Relaxed structures: Fm-3m Rh(100) on Pm-3m NbRh3(100)

2 cells of Rh(100) on 1 of NbRh3(100), with [010] along [010]; the film is strained by +1.7% and +1.7% in the plane and −1.4% along its normal. The learned potential PET-MAD placed the film on the substrate, for up to three pairs of terminations. DFT then relaxed up to 6 Å on each side of the interface, with the rest of the substrate held and the rest of the film rigid, and the same atoms of each slab alone.

The interface (Nb3Rh23), relaxed in r2SCAN+rVV10:
26
Lattice="3.8597 0 0 0 3.8597 0 0 0 35.84" pbc="T T F"
Rh 0.002 1.93 6.683
Rh 1.933 3.857 6.683
Nb 0 3.859 8.44
Rh 1.93 1.929 8.481
Rh 0.001 1.929 10.416
Rh 1.929 3.859 10.417
Rh 1.93 1.929 12.319
Nb 0 3.859 12.33
Rh 0.001 1.929 14.248
Rh 1.93 3.859 14.248
Nb 0.001 0 16.178
Rh 1.931 1.929 16.16
Rh 1.931 0 18.064
Rh 0.001 1.93 18.064
Rh 1.931 1.93 19.95
Rh 0.001 0 20.001
Rh 1.931 0 21.807
Rh 0.002 1.93 21.807
Rh 0.002 0 23.67
Rh 1.932 1.93 23.67
Rh 1.931 0.001 25.537
Rh 0.001 1.93 25.537
Rh 1.93 1.929 27.405
Rh 0 3.858 27.405
Rh 0.003 1.929 29.168
Rh 1.933 3.859 29.168

The strained slab of Fm-3m Rh(100) alone (Rh14), relaxed in r2SCAN+rVV10:
14
Lattice="3.8597 0 0 0 3.8597 0 0 0 24" pbc="T T F"
Rh 1.934 0 6.491
Rh 0.004 1.93 6.491
Rh 0.004 0 8.272
Rh 1.934 1.93 8.272
Rh 1.934 0 10.142
Rh 0.004 1.93 10.142
Rh 0.004 0 11.999
Rh 1.934 1.93 11.999
Rh 1.933 0.001 13.866
Rh 0.004 1.931 13.866
Rh 1.933 1.929 15.734
Rh 0.003 3.859 15.734
Rh 0.005 1.929 17.497
Rh 1.935 3.859 17.497

The interface (Nb3Rh23), relaxed in r2SCAN+rVV10:
26
Lattice="3.8597 0 0 0 3.8597 0 0 0 35.84" pbc="T T F"
Rh 1.93 1.93 6.664
Nb 0.002 3.859 6.71
Rh 1.928 0 8.523
Rh 3.859 1.928 8.522
Nb 3.859 0.001 10.51
Rh 1.93 1.93 10.472
Rh 1.93 0 12.394
Rh 0 1.93 12.394
Nb 0.001 0 14.347
Rh 1.931 1.93 14.32
Rh 1.931 0 16.232
Rh 0.001 1.93 16.232
Rh 0.002 0.001 18.15
Rh 1.931 1.93 18.115
Rh 1.932 0.001 19.969
Rh 0.002 1.93 19.969
Rh 0.002 0.001 21.83
Rh 1.932 1.93 21.835
Rh 1.932 0.001 23.683
Rh 0.002 1.93 23.683
Rh 0.002 0.001 25.55
Rh 1.932 1.931 25.55
Rh 0.001 1.929 27.418
Rh 1.931 3.859 27.418
Rh 1.933 1.929 29.181
Rh 0.004 3.859 29.181
